Relaxed structures from a DFT study of these cases:
- the reaction Al* + PMe3(g) → Al(PMe3)* at a top Al atom (originally bonded to 3 F and 3 O) on fluorinated α-Al2O3(0001), with 10.2 F per nm²
- the reaction Al(PMe3)* + 3 F* → Al vacancy + AlF3(PMe3)(g) at a top Al atom (originally bonded to 3 F and 3 O) on fluorinated α-Al2O3(0001), with 10.2 F per nm²
- the reaction Al* + 3 F* → Al vacancy + AlF3(g) at a top Al atom (originally bonded to 3 F and 3 O) on fluorinated α-Al2O3(0001), with 10.2 F per nm²
- the reaction Al* + 3 F* + PMe3(g) → Al vacancy + AlF3(PMe3)(g) at a top Al atom (originally bonded to 3 F and 3 O) on fluorinated α-Al2O3(0001), with 10.2 F per nm²
- a top Al atom (originally bonded to 3 F and 3 O) carrying 1 PMe3 on fluorinated α-Al2O3(0001), with 10.2 F per nm²

They can include metastable forms and reference structures, such as a clean host or a free molecule. Learned potentials proposed many of the starting structures, and made any amorphous part.

A slab (Al56C3F28H9O70P), relaxed in r2SCAN+rVV10 with the first 42 atoms held:
167
Lattice="12.5758 0 0 -6.2879 10.891 0 0 0 30" pbc="T T F"
F 8.126 1.446 6.001
F 3.639 3.002 6.001
F -0.848 4.56 6
F 7.23 6.113 6.001
F 2.74 7.672 6
F -1.755 9.225 6
F 6.331 10.783 6
Al 0.031 0.167 7.603
Al 8.114 1.724 7.604
Al 3.624 3.28 7.603
Al -0.867 4.836 7.604
Al 7.217 6.391 7.604
Al 2.726 7.947 7.604
Al -1.766 9.503 7.603
F 8.436 0.029 8.319
F 3.944 1.584 8.319
F -0.547 3.14 8.318
F 7.538 4.697 8.318
F 3.046 6.253 8.318
F -1.445 7.808 8.318
F 6.639 9.364 8.318
O 11.106 0.622 8.385
O 1.325 1.072 8.357
O 6.614 2.178 8.385
O 9.409 2.628 8.357
O 2.123 3.734 8.385
O 4.918 4.184 8.357
O -2.368 5.29 8.385
O 0.427 5.74 8.357
O 5.716 6.846 8.385
O -4.065 7.295 8.357
O 1.225 8.402 8.385
O 4.02 8.852 8.357
O -3.267 9.957 8.384
O -0.472 10.407 8.357
Al 5.508 1.033 9.221
Al 1.017 2.589 9.221
Al 9.102 4.145 9.221
Al 4.61 5.701 9.221
Al 0.118 7.257 9.221
Al -4.372 8.813 9.221
Al 3.712 10.369 9.221
Al 2.664 0.472 9.544
Al 10.745 2.025 9.545
Al 6.254 3.58 9.546
Al 1.765 5.136 9.541
Al -2.729 6.691 9.543
Al 5.359 8.251 9.54
Al 0.866 9.807 9.54
O 4.288 0.11 10.466
O 6.814 0.524 10.488
O 9.609 0.901 10.472
O -0.201 1.665 10.472
O 2.321 2.085 10.491
O 5.119 2.456 10.468
O 7.88 3.222 10.473
O 10.405 3.634 10.489
O 0.628 4.01 10.469
O 3.388 4.78 10.462
O 5.917 5.197 10.485
O 8.71 5.565 10.472
O -1.102 6.328 10.467
O 1.423 6.747 10.484
O 4.223 7.126 10.463
O 6.985 7.89 10.47
O -3.069 8.305 10.486
O -0.271 8.676 10.461
O 2.493 9.448 10.462
O 5.019 9.864 10.487
O -4.761 10.236 10.468
Al 0.018 0.012 11.296
Al 8.092 1.566 11.307
Al 3.611 3.127 11.304
Al -0.887 4.67 11.293
Al 7.199 6.23 11.298
Al 2.71 7.793 11.282
Al -1.779 9.346 11.284
Al 5.375 1.031 11.832
Al 0.893 2.584 11.825
Al 8.951 4.136 11.831
Al 4.482 5.702 11.811
Al -0.014 7.248 11.812
Al -4.504 8.809 11.819
Al 3.578 10.371 11.817
O 11.155 0.516 12.634
O 3.866 1.699 12.646
O 6.664 2.063 12.634
O 2.173 3.624 12.643
O 4.689 4.066 12.633
O -2.327 5.172 12.633
O 0.203 5.591 12.649
O 2.969 6.365 12.639
O 5.765 6.744 12.628
O -1.533 7.909 12.63
O 1.278 8.291 12.607
O 3.8 8.716 12.638
O -3.221 9.85 12.629
O -0.695 10.257 12.644
O 8.355 0.136 12.657
O 1.109 0.931 12.662
O 9.182 2.485 12.661
O -0.625 3.246 12.66
O 7.445 4.798 12.677
O 8.29 7.147 12.651
O 6.563 9.478 12.654
Al 2.762 0.578 13.593
Al 10.803 2.123 13.579
Al 6.276 3.662 13.635
Al 1.84 5.236 13.565
Al -2.654 6.785 13.565
Al 5.422 8.355 13.574
Al 0.933 9.891 13.568
Al 12.467 0.012 13.89
Al 7.927 1.549 13.908
Al 3.515 3.119 13.911
Al -1.012 4.668 13.888
Al 7.07 6.231 13.888
Al 2.576 7.784 13.864
Al -1.919 9.326 13.868
O 2.387 1.978 14.746
F 5.063 2.698 14.733
O 10.459 3.531 14.748
O 1.478 6.641 14.716
O -3.015 8.183 14.725
F -0.321 8.725 14.719
O 5.066 9.764 14.74
O 6.87 0.378 14.761
F 9.528 1.014 14.807
O -0.425 1.522 14.775
O 7.657 3.068 14.784
F 0.543 4.118 14.835
O 3.165 4.649 14.771
O 5.964 5.126 14.768
F 8.632 5.673 14.837
O -1.322 6.182 14.757
F 4.154 7.268 14.755
O 6.771 7.754 14.762
O 2.277 9.284 14.754
F -4.841 10.35 14.821
O -2.213 10.828 14.774
Al 0.88 2.428 15.498
Al 8.951 3.982 15.499
Al 4.444 5.598 15.484
Al -0.019 7.08 15.511
Al -4.507 8.659 15.5
Al 3.553 10.211 15.495
Al 5.449 0.349 15.816
F -0.699 9.933 16.87
F 0.956 2.616 17.126
F 8.86 4.135 17.131
F 4.369 6.05 17.06
F 0.015 7.135 17.141
F -4.491 8.931 17.114
F 3.479 10.504 17.105
H 5.908 3.919 17.246
H 4.142 3.675 17.45
P 5.358 1.654 17.799
C 5.132 3.436 17.84
H 7.725 1.855 18.187
H 3.055 1.257 18.361
H 7.117 0.25 18.648
C 6.908 1.319 18.673
C 4.014 0.965 18.795
H -2.201 10.769 18.798
H 5.188 3.821 18.86
H 6.833 1.66 19.707
H 4.071 1.347 19.816

A slab (Al56C3F28H9O70P), relaxed in r2SCAN+rVV10 with the first 42 atoms held:
167
Lattice="12.5758 0 0 -6.2879 10.891 0 0 0 30" pbc="T T F"
F 8.126 1.446 6.001
F 3.639 3.002 6.001
F -0.848 4.56 6
F 7.23 6.113 6.001
F 2.74 7.672 6
F -1.755 9.225 6
F 6.331 10.783 6
Al 0.031 0.167 7.603
Al 8.114 1.724 7.604
Al 3.624 3.28 7.603
Al -0.867 4.836 7.604
Al 7.217 6.391 7.604
Al 2.726 7.947 7.604
Al -1.766 9.503 7.603
F 8.436 0.029 8.319
F 3.944 1.584 8.319
F -0.547 3.14 8.318
F 7.538 4.697 8.318
F 3.046 6.253 8.318
F -1.445 7.808 8.318
F 6.639 9.364 8.318
O 11.106 0.622 8.385
O 1.325 1.072 8.357
O 6.614 2.178 8.385
O 9.409 2.628 8.357
O 2.123 3.734 8.385
O 4.918 4.184 8.357
O -2.368 5.29 8.385
O 0.427 5.74 8.357
O 5.716 6.846 8.385
O -4.065 7.295 8.357
O 1.225 8.402 8.385
O 4.02 8.852 8.357
O -3.267 9.957 8.384
O -0.472 10.407 8.357
Al 5.508 1.033 9.221
Al 1.017 2.589 9.221
Al 9.102 4.145 9.221
Al 4.61 5.701 9.221
Al 0.118 7.257 9.221
Al -4.372 8.813 9.221
Al 3.712 10.369 9.221
Al 2.665 0.472 9.544
Al 10.744 2.024 9.544
Al 6.254 3.579 9.547
Al 1.766 5.137 9.539
Al -2.728 6.693 9.542
Al 5.359 8.25 9.54
Al 0.866 9.808 9.542
O 4.289 0.11 10.469
O 6.814 0.525 10.491
O 9.607 0.9 10.472
O -0.201 1.664 10.468
O 2.322 2.084 10.49
O 5.119 2.455 10.471
O 7.88 3.221 10.472
O 10.405 3.634 10.485
O 0.629 4.011 10.464
O 3.388 4.781 10.462
O 5.917 5.198 10.484
O 8.71 5.566 10.469
O -1.101 6.331 10.464
O 1.424 6.748 10.486
O 4.221 7.126 10.465
O 6.985 7.89 10.468
O -3.069 8.307 10.486
O -0.27 8.678 10.463
O 2.494 9.446 10.467
O 5.018 9.861 10.487
O -4.761 10.236 10.467
Al 0.016 0.011 11.292
Al 8.093 1.566 11.312
Al 3.611 3.128 11.305
Al -0.885 4.672 11.284
Al 7.2 6.232 11.294
Al 2.709 7.79 11.29
Al -1.778 9.347 11.289
Al 5.375 1.032 11.838
Al 0.894 2.582 11.82
Al 8.953 4.138 11.826
Al 4.481 5.701 11.812
Al -0.013 7.252 11.813
Al -4.501 8.813 11.817
Al 3.574 10.366 11.82
O 11.152 0.511 12.625
O 6.664 2.065 12.644
O -0.623 3.248 12.645
O 2.172 3.622 12.637
O 4.69 4.064 12.632
O -2.325 5.177 12.623
O 0.204 5.594 12.642
O 2.973 6.365 12.648
O 5.762 6.746 12.63
O 8.288 7.152 12.645
O -1.532 7.913 12.631
O 1.281 8.291 12.614
O -3.22 9.853 12.633
O 8.354 0.136 12.665
O 1.108 0.929 12.66
O 3.863 1.698 12.654
O 9.181 2.485 12.657
O 7.446 4.799 12.668
O 3.802 8.71 12.651
O 6.564 9.477 12.652
O -0.694 10.26 12.651
Al 2.755 0.577 13.604
Al 10.805 2.124 13.561
Al 6.281 3.664 13.631
Al 1.836 5.233 13.564
Al -2.656 6.79 13.563
Al 5.428 8.356 13.571
Al 0.932 9.894 13.581
Al 12.464 0.007 13.881
Al 7.929 1.553 13.922
Al 3.508 3.113 13.909
Al -1.009 4.675 13.872
Al 7.072 6.233 13.879
Al 2.576 7.778 13.879
Al -1.916 9.335 13.877
F 5.059 2.712 14.744
O 10.473 3.529 14.723
O 1.472 6.637 14.719
O -3.015 8.188 14.726
F -0.321 8.727 14.722
O 5.066 9.758 14.737
O 6.866 0.387 14.777
F 9.527 1.011 14.814
O -0.438 1.516 14.754
O 2.369 1.983 14.756
O 7.676 3.082 14.793
F 0.546 4.126 14.807
O 3.155 4.641 14.763
O 5.972 5.124 14.756
F 8.64 5.687 14.806
O -1.325 6.183 14.75
F 4.138 7.24 14.83
O 6.769 7.753 14.76
O 2.277 9.283 14.762
F -4.841 10.35 14.819
O -2.213 10.839 14.783
Al 0.846 2.438 15.482
Al 8.983 4.006 15.483
Al 4.45 5.553 15.488
Al -0.027 7.078 15.514
Al -4.507 8.657 15.501
Al 3.556 10.211 15.498
Al 5.444 0.367 15.844
F -0.716 9.94 16.872
F 0.776 2.666 17.102
H 6.348 3.871 17.091
F 9.028 4.283 17.098
F 4.441 5.69 17.123
F 0.014 7.136 17.142
F -4.513 8.916 17.116
F 3.504 10.474 17.113
H 3.365 3.256 17.216
P 5.242 1.83 17.756
C 6.402 3.197 17.943
H 2.843 1.754 17.991
C 3.599 2.538 18
H 7.418 2.816 18.021
H 6.159 3.76 18.846
H 3.564 3.06 18.957
H 6.513 0.33 19.14
C 5.521 0.775 19.199
H -1.496 10.857 19.203
H 5.431 1.369 20.11

A slab (Al56C3F28H9O70P), relaxed in r2SCAN+rVV10 with the first 42 atoms held:
167
Lattice="12.5758 0 0 -6.2879 10.891 0 0 0 30" pbc="T T F"
F 8.126 1.446 6.001
F 3.639 3.002 6.001
F -0.848 4.56 6
F 7.23 6.113 6.001
F 2.74 7.672 6
F -1.755 9.225 6
F 6.331 10.783 6
Al 0.031 0.167 7.603
Al 8.114 1.724 7.604
Al 3.624 3.28 7.603
Al -0.867 4.836 7.604
Al 7.217 6.391 7.604
Al 2.726 7.947 7.604
Al -1.766 9.503 7.603
F 8.436 0.029 8.319
F 3.944 1.584 8.319
F -0.547 3.14 8.318
F 7.538 4.697 8.318
F 3.046 6.253 8.318
F -1.445 7.808 8.318
F 6.639 9.364 8.318
O 11.106 0.622 8.385
O 1.325 1.072 8.357
O 6.614 2.178 8.385
O 9.409 2.628 8.357
O 2.123 3.734 8.385
O 4.918 4.184 8.357
O -2.368 5.29 8.385
O 0.427 5.74 8.357
O 5.716 6.846 8.385
O -4.065 7.295 8.357
O 1.225 8.402 8.385
O 4.02 8.852 8.357
O -3.267 9.957 8.384
O -0.472 10.407 8.357
Al 5.508 1.033 9.221
Al 1.017 2.589 9.221
Al 9.102 4.145 9.221
Al 4.61 5.701 9.221
Al 0.118 7.257 9.221
Al -4.372 8.813 9.221
Al 3.712 10.369 9.221
Al 2.665 0.472 9.543
Al 10.744 2.024 9.543
Al 6.254 3.579 9.547
Al 1.766 5.137 9.539
Al -2.728 6.693 9.541
Al 5.358 8.25 9.54
Al 0.866 9.808 9.542
O 4.289 0.11 10.468
O 6.814 0.525 10.491
O 9.607 0.899 10.472
O -0.201 1.664 10.469
O 2.322 2.083 10.49
O 5.119 2.455 10.471
O 7.88 3.221 10.473
O 10.405 3.634 10.485
O 0.629 4.011 10.465
O 3.388 4.781 10.462
O 5.917 5.197 10.485
O 8.71 5.566 10.469
O -1.101 6.331 10.464
O 1.424 6.748 10.486
O 4.222 7.126 10.466
O 6.984 7.89 10.469
O -3.069 8.307 10.486
O -0.27 8.678 10.463
O 2.494 9.446 10.468
O 5.018 9.86 10.487
O -4.761 10.236 10.467
Al 0.016 0.011 11.292
Al 8.093 1.566 11.312
Al 3.61 3.128 11.304
Al -0.885 4.672 11.284
Al 7.201 6.232 11.293
Al 2.709 7.789 11.29
Al -1.779 9.348 11.289
Al 5.374 1.033 11.838
Al 0.894 2.582 11.82
Al 8.952 4.137 11.827
Al 4.481 5.701 11.813
Al -0.013 7.252 11.814
Al -4.501 8.812 11.817
Al 3.574 10.366 11.82
O 11.152 0.511 12.626
O 6.664 2.064 12.644
O -0.623 3.248 12.644
O 2.173 3.621 12.636
O 4.69 4.064 12.632
O -2.325 5.176 12.623
O 0.204 5.594 12.641
O 2.973 6.365 12.649
O 5.761 6.746 12.63
O 8.288 7.151 12.646
O -1.532 7.913 12.631
O 1.28 8.291 12.614
O -3.22 9.853 12.632
O 8.354 0.136 12.666
O 1.107 0.929 12.66
O 3.863 1.698 12.654
O 9.181 2.485 12.657
O 7.446 4.8 12.668
O 3.801 8.709 12.652
O 6.564 9.477 12.651
O -0.694 10.26 12.65
Al 2.755 0.576 13.604
Al 10.805 2.124 13.56
Al 6.281 3.664 13.631
Al 1.836 5.233 13.563
Al -2.656 6.79 13.563
Al 5.428 8.356 13.571
Al 0.931 9.893 13.581
Al 12.464 0.007 13.881
Al 7.929 1.552 13.922
Al 3.508 3.112 13.908
Al -1.009 4.675 13.871
Al 7.071 6.234 13.879
Al 2.576 7.778 13.879
Al -1.916 9.335 13.876
F 5.059 2.712 14.744
O 10.473 3.529 14.723
O 1.471 6.636 14.719
O -3.015 8.188 14.725
F -0.32 8.727 14.722
O 5.066 9.758 14.737
O 6.865 0.386 14.777
F 9.526 1.011 14.815
O -0.439 1.515 14.754
O 2.368 1.982 14.755
O 7.677 3.082 14.793
F 0.546 4.126 14.807
O 3.155 4.64 14.762
O 5.973 5.124 14.755
F 8.64 5.688 14.805
O -1.325 6.183 14.75
F 4.137 7.238 14.833
O 6.769 7.753 14.761
O 2.277 9.282 14.763
F -4.842 10.35 14.819
O -2.214 10.838 14.783
Al 0.845 2.437 15.481
Al 8.984 4.007 15.482
Al 4.45 5.551 15.488
Al -0.026 7.079 15.513
Al -4.507 8.656 15.5
Al 3.556 10.211 15.498
Al 5.442 0.366 15.844
F -0.715 9.939 16.872
F 0.777 2.667 17.102
H 6.352 3.868 17.094
F 9.028 4.294 17.095
F 4.44 5.675 17.124
F 0.016 7.142 17.141
F -4.507 8.917 17.115
F 3.506 10.477 17.113
H 3.367 3.256 17.204
P 5.24 1.83 17.755
C 6.411 3.188 17.94
H 2.844 1.77 18.007
C 3.603 2.55 17.998
H 7.426 2.799 18.003
H 3.578 3.088 18.947
H 6.183 3.745 18.85
H 6.504 0.325 19.141
C 5.513 0.774 19.199
H -1.506 10.859 19.202
H 5.425 1.368 20.11

A slab (Al56C3F28H9O70P), relaxed in r2SCAN+rVV10 with the first 42 atoms held:
167
Lattice="12.5758 0 0 -6.2879 10.891 0 0 0 30" pbc="T T F"
F 8.126 1.446 6.001
F 3.639 3.002 6.001
F -0.848 4.56 6
F 7.23 6.113 6.001
F 2.74 7.672 6
F -1.755 9.225 6
F 6.331 10.783 6
Al 0.031 0.167 7.603
Al 8.114 1.724 7.604
Al 3.624 3.28 7.603
Al -0.867 4.836 7.604
Al 7.217 6.391 7.604
Al 2.726 7.947 7.604
Al -1.766 9.503 7.603
F 8.436 0.029 8.319
F 3.944 1.584 8.319
F -0.547 3.14 8.318
F 7.538 4.697 8.318
F 3.046 6.253 8.318
F -1.445 7.808 8.318
F 6.639 9.364 8.318
O 11.106 0.622 8.385
O 1.325 1.072 8.357
O 6.614 2.178 8.385
O 9.409 2.628 8.357
O 2.123 3.734 8.385
O 4.918 4.184 8.357
O -2.368 5.29 8.385
O 0.427 5.74 8.357
O 5.716 6.846 8.385
O -4.065 7.295 8.357
O 1.225 8.402 8.385
O 4.02 8.852 8.357
O -3.267 9.957 8.384
O -0.472 10.407 8.357
Al 5.508 1.033 9.221
Al 1.017 2.589 9.221
Al 9.102 4.145 9.221
Al 4.61 5.701 9.221
Al 0.118 7.257 9.221
Al -4.372 8.813 9.221
Al 3.712 10.369 9.221
Al 2.66 0.468 9.544
Al 10.749 2.025 9.538
Al 6.255 3.582 9.541
Al 1.765 5.139 9.54
Al -2.727 6.696 9.541
Al 5.36 8.251 9.545
Al 0.863 9.803 9.545
O 4.288 0.109 10.47
O 6.812 0.523 10.487
O 9.611 0.899 10.466
O -0.208 1.673 10.456
O 2.326 2.087 10.478
O 5.119 2.455 10.468
O 7.881 3.218 10.466
O 10.404 3.637 10.488
O 0.626 4.016 10.465
O 3.393 4.78 10.469
O 5.914 5.195 10.489
O 8.714 5.565 10.463
O -1.098 6.333 10.468
O 1.426 6.749 10.49
O 4.222 7.125 10.47
O 6.983 7.887 10.468
O -3.066 8.301 10.487
O -0.273 8.679 10.473
O 2.494 9.443 10.473
O 5.015 9.864 10.491
O -4.762 10.234 10.465
Al 0.019 0.019 11.302
Al 8.1 1.559 11.283
Al 3.607 3.12 11.288
Al -0.886 4.68 11.293
Al 7.207 6.235 11.294
Al 2.713 7.79 11.298
Al -1.79 9.343 11.311
Al 5.359 1.022 11.822
Al 0.883 2.595 11.807
Al 8.974 4.142 11.812
Al 4.484 5.704 11.82
Al -0.017 7.254 11.82
Al -4.51 8.809 11.836
Al 3.592 10.359 11.826
O 11.151 0.514 12.641
O 1.09 0.964 12.609
O 6.652 2.061 12.631
O 9.184 2.483 12.648
O -0.625 3.256 12.649
O 2.169 3.636 12.62
O 4.698 4.036 12.648
O 7.457 4.803 12.631
O -2.311 5.178 12.621
O 5.763 6.74 12.642
O 8.288 7.145 12.647
O 1.275 8.288 12.631
O 6.553 9.48 12.641
O -3.213 9.839 12.624
O 8.357 0.134 12.652
O 3.856 1.687 12.667
O 0.209 5.599 12.654
O 2.975 6.365 12.658
O -1.525 7.91 12.664
O 3.806 8.705 12.671
O -0.697 10.265 12.66
Al 6.334 3.687 13.547
Al 2.671 0.549 13.614
Al 10.821 2.123 13.57
Al 1.832 5.242 13.572
Al -2.662 6.778 13.587
Al 5.472 8.361 13.614
Al 0.922 9.894 13.562
Al 12.488 0.006 13.91
Al 7.977 1.56 13.869
Al 3.469 3.121 13.868
Al -1.011 4.663 13.887
Al 7.073 6.236 13.891
Al 2.591 7.786 13.889
Al -1.977 9.312 13.918
O 6.882 0.417 14.746
O 2.387 2.009 14.747
O 10.449 3.527 14.731
O 5.972 5.071 14.723
F 8.663 5.6 14.73
O 1.475 6.646 14.741
F -4.816 10.509 14.663
F 9.526 1.015 14.813
O -0.437 1.535 14.767
F 5.03 2.571 14.85
O 7.643 3.062 14.753
F 0.549 4.115 14.825
O 3.172 4.637 14.75
O -1.308 6.164 14.776
O 6.779 7.733 14.792
O -3.018 8.142 14.77
F -0.354 8.798 14.807
O 2.26 9.297 14.765
O 5.064 9.763 14.754
O -2.224 10.847 14.773
F 4.131 7.225 14.867
Al 5.358 0.878 15.431
Al 0.873 2.415 15.503
Al 8.944 3.964 15.509
Al 4.474 5.531 15.49
Al -0.034 7.108 15.492
Al 3.555 10.215 15.493
Al -4.426 8.164 15.9
F 8.264 6.815 16.882
F -4.444 9.49 16.911
F 0.947 2.648 17.127
F 8.889 3.897 17.145
F 4.467 5.584 17.13
F -0.048 7.45 17.099
F 3.423 10.474 17.11
P 5.32 1.022 17.785
H 3.197 2.156 17.974
H 4.557 3.3 18.042
H -2.573 10.145 18.032
H 7.66 0.573 18.142
H 7.331 2.316 18.114
H -0.909 9.525 18.123
C 4.204 2.319 18.364
C -1.572 10.338 18.427
C 6.961 1.348 18.463
H 4.167 2.3 19.455
H -1.611 10.377 19.517
H 6.911 1.358 19.553

A slab (Al56C3F28H9O70P), relaxed in r2SCAN+rVV10 with the first 42 atoms held:
167
Lattice="12.5758 0 0 -6.2879 10.891 0 0 0 30" pbc="T T F"
F 8.126 1.446 6.001
F 3.639 3.002 6.001
F -0.848 4.56 6
F 7.23 6.113 6.001
F 2.74 7.672 6
F -1.755 9.225 6
F 6.331 10.783 6
Al 0.031 0.167 7.603
Al 8.114 1.724 7.604
Al 3.624 3.28 7.603
Al -0.867 4.836 7.604
Al 7.217 6.391 7.604
Al 2.726 7.947 7.604
Al -1.766 9.503 7.603
F 8.436 0.029 8.319
F 3.944 1.584 8.319
F -0.547 3.14 8.318
F 7.538 4.697 8.318
F 3.046 6.253 8.318
F -1.445 7.808 8.318
F 6.639 9.364 8.318
O 11.106 0.622 8.385
O 1.325 1.072 8.357
O 6.614 2.178 8.385
O 9.409 2.628 8.357
O 2.123 3.734 8.385
O 4.918 4.184 8.357
O -2.368 5.29 8.385
O 0.427 5.74 8.357
O 5.716 6.846 8.385
O -4.065 7.295 8.357
O 1.225 8.402 8.385
O 4.02 8.852 8.357
O -3.267 9.957 8.384
O -0.472 10.407 8.357
Al 5.508 1.033 9.221
Al 1.017 2.589 9.221
Al 9.102 4.145 9.221
Al 4.61 5.701 9.221
Al 0.118 7.257 9.221
Al -4.372 8.813 9.221
Al 3.712 10.369 9.221
Al 2.672 0.477 9.54
Al 10.75 2.033 9.536
Al 6.249 3.583 9.545
Al -2.726 6.693 9.538
Al 5.358 8.246 9.538
Al 0.868 9.806 9.539
Al 1.764 5.133 9.553
O 4.302 0.103 10.472
O 6.817 0.517 10.488
O 9.616 0.904 10.47
O -0.204 1.671 10.466
O 2.324 2.082 10.491
O 5.123 2.451 10.475
O 7.876 3.23 10.452
O 10.414 3.644 10.484
O 0.622 4.01 10.486
O 3.382 4.779 10.467
O 5.912 5.198 10.472
O 8.713 5.573 10.47
O -1.106 6.338 10.468
O 1.421 6.753 10.491
O 4.22 7.126 10.467
O 6.987 7.893 10.458
O -3.061 8.305 10.48
O -0.263 8.684 10.477
O 2.498 9.44 10.468
O 5.019 9.864 10.486
O -4.749 10.241 10.465
Al 0.031 0.016 11.274
Al 8.083 1.578 11.282
Al 3.609 3.123 11.329
Al -0.894 4.691 11.314
Al 7.183 6.232 11.296
Al 2.715 7.775 11.301
Al -1.778 9.341 11.285
Al 5.387 1.041 11.846
Al 0.896 2.606 11.84
Al 8.938 4.187 11.81
Al 4.466 5.689 11.827
Al -0.002 7.241 11.822
Al -4.486 8.796 11.807
Al 3.594 10.354 11.793
O 8.391 0.143 12.638
O 11.195 0.508 12.617
O 6.696 2.039 12.648
O 9.172 2.537 12.589
O 4.693 4.054 12.623
O 7.426 4.806 12.637
O 0.201 5.598 12.637
O 5.767 6.739 12.613
O 8.305 7.154 12.624
O 1.287 8.3 12.64
O 6.579 9.472 12.617
O -3.184 9.841 12.607
O 1.082 0.957 12.659
O 3.87 1.666 12.651
O -0.638 3.211 12.703
O 2.186 3.599 12.662
O -2.305 5.137 12.666
O 2.959 6.36 12.669
O -1.505 7.907 12.661
O 3.805 8.711 12.651
O -0.666 10.275 12.708
Al 10.711 2.092 13.411
Al 2.708 0.539 13.529
Al 5.456 8.325 13.547
Al 0.977 9.9 13.526
Al 6.272 3.662 13.642
Al -2.669 6.769 13.608
Al 1.808 5.197 13.652
Al 8.052 1.619 13.896
Al -0.962 4.652 13.943
Al 7.102 6.229 13.884
Al 2.611 7.781 13.9
Al -1.869 9.307 13.873
Al 6.221 10.848 13.872
Al 3.525 3.096 13.953
F 7.02 0.397 14.708
O 9.678 1.146 14.705
F 5.091 2.731 14.72
O 7.674 3.116 14.747
F 8.698 5.683 14.674
O 6.798 7.768 14.723
O -3 8.225 14.731
O 5.089 9.716 14.694
F -2.232 10.791 14.717
O 2.494 1.908 14.781
F 0.577 4.277 14.755
O 3.183 4.643 14.781
O 5.99 5.142 14.754
O -1.319 6.192 14.78
O 1.491 6.692 14.757
F 4.16 7.242 14.823
O 2.302 9.33 14.791
O -4.811 10.486 14.846
O 10.515 3.496 14.919
F -0.327 8.823 14.852
O -0.364 1.41 15.072
Al 3.612 10.356 15.302
Al 4.479 5.539 15.514
Al -0.023 7.105 15.498
Al -4.523 8.762 15.452
Al 8.842 3.976 15.705
Al 1.302 1.177 15.761
Al 10.797 1.999 16.121
F 10.409 0.234 16.821
F 9.266 2.58 16.844
H 1.44 3.765 16.875
F 8.505 4.975 16.985
F 4.374 5.772 17.136
F -0.033 7.221 17.14
F -4.523 8.905 17.093
F 1.326 1.11 17.402
C 1.021 3.86 17.875
H -1.678 5.295 17.852
P -0.641 3.107 18.032
H 0.938 4.926 18.093
H 1.703 3.39 18.58
C -1.65 4.504 18.6
H 9.904 4.194 18.808
H 0.002 1.135 19.274
C -0.618 2.005 19.474
H -1.188 4.907 19.503
H 10.936 1.684 19.683
H -0.233 2.546 20.34
